Relaxed surfaces of ZrO (P-62m)

Miller indices refer to the conventional cell with roughly a = 5.3 Å, c = 3.2 Å. A slab's termination, or an adsorbate's site, needn't be the most stable one. Unless it was free, the lattice is the bulk crystal's, which may come from another functional.

A (31-40) slab (27 O and 27 Zr atoms), relaxed in r2SCAN with the first 20 atoms held:
54
Lattice="3.194 0 0 0 19.0485 0 0 0 26.0897" pbc="T T F"
O 0 2.081 10.976
Zr 1.597 16.118 11.307
Zr 0 5.128 11.73
O 0 17.562 12.006
O 0 7.21 12.245
Zr 1.597 13.187 12.153
O 0 14.791 12.208
Zr 1.597 2.198 12.576
Zr 0 10.257 12.999
O 0 3.642 13.275
Zr 1.597 18.316 13.422
O 0 0.871 13.477
O 0 12.338 13.514
Zr 1.597 7.326 13.845
Zr 0 15.385 14.268
O 0 8.77 14.544
Zr 1.597 4.396 14.691
O 0 5.999 14.746
O 0 17.467 14.783
Zr 1.597 12.455 15.114
Zr 1.597 0.695 7.687
O 0 18.277 7.899
Zr 0 8.793 8.029
O 0 2.119 8.202
Zr 1.597 16.842 8.421
O 0 10.761 8.492
Zr 1.597 5.965 8.881
Zr 0 13.949 9.163
O 0 4.554 9.548
O 0 7.34 9.55
Zr 1.597 2.935 9.622
O 0 15.961 9.758
Zr 1.597 11.018 9.934
Zr 0 19.038 10.424
O 0 12.46 10.709
Zr 1.597 8.104 10.918
O 0 9.696 10.957
Zr 0 1.462 15.56
O 0 13.903 15.786
O 0 3.545 16.042
O 0 11.131 16.043
Zr 1.597 9.468 16.062
Zr 1.597 17.548 16.385
Zr 0 6.631 16.791
O 0 8.64 17.236
O 0 18.991 17.202
Zr 1.597 14.626 17.258
O 0 16.23 17.287
Zr 1.597 3.821 17.677
Zr 0 11.793 18.029
O 0 5.158 18.217
Zr 1.597 0.921 18.387
O 0 13.744 18.444
O 0 2.398 18.531

A (11-21) slab (18 O and 18 Zr atoms), relaxed in r2SCAN with the first 12 atoms held:
36
Lattice="6.1736 0 0 -0.6081 6.1435 0 0 0 26.1957" pbc="T T F"
Zr 3.305 3.648 11.571
O 0.309 0.341 11.955
O 4.222 1.895 12.397
O 1.47 4.388 12.397
Zr 2.479 0.465 12.589
Zr 0.218 2.512 12.589
Zr 4.957 5.472 13.607
O 1.962 2.166 13.99
O 3.731 0.069 14.433
O -0.299 3.719 14.433
Zr 4.131 2.289 14.625
Zr 1.871 4.337 14.625
Zr 5.542 6.118 7.727
O 2.734 3.018 8.033
O 4.362 0.754 8.395
O 0.321 4.415 8.395
Zr 4.741 2.919 8.553
Zr 2.438 5.005 8.553
Zr 1.686 1.861 9.421
O 4.223 4.661 9.903
O 2.563 0.121 10.363
O -0.132 2.562 10.363
Zr 4.75 0.696 10.562
Zr 0.225 4.796 10.562
Zr 1.04 1.148 15.636
O 3.588 3.96 16.079
O 5.39 1.897 16.451
O 1.357 5.55 16.451
Zr 5.759 4.119 16.662
Zr 3.532 6.137 16.662
Zr 2.61 2.881 17.695
O 5.311 5.862 17.982
O 3.552 1.118 18.496
O 0.762 3.645 18.496
Zr 5.757 1.811 18.578
Zr 1.235 5.908 18.578
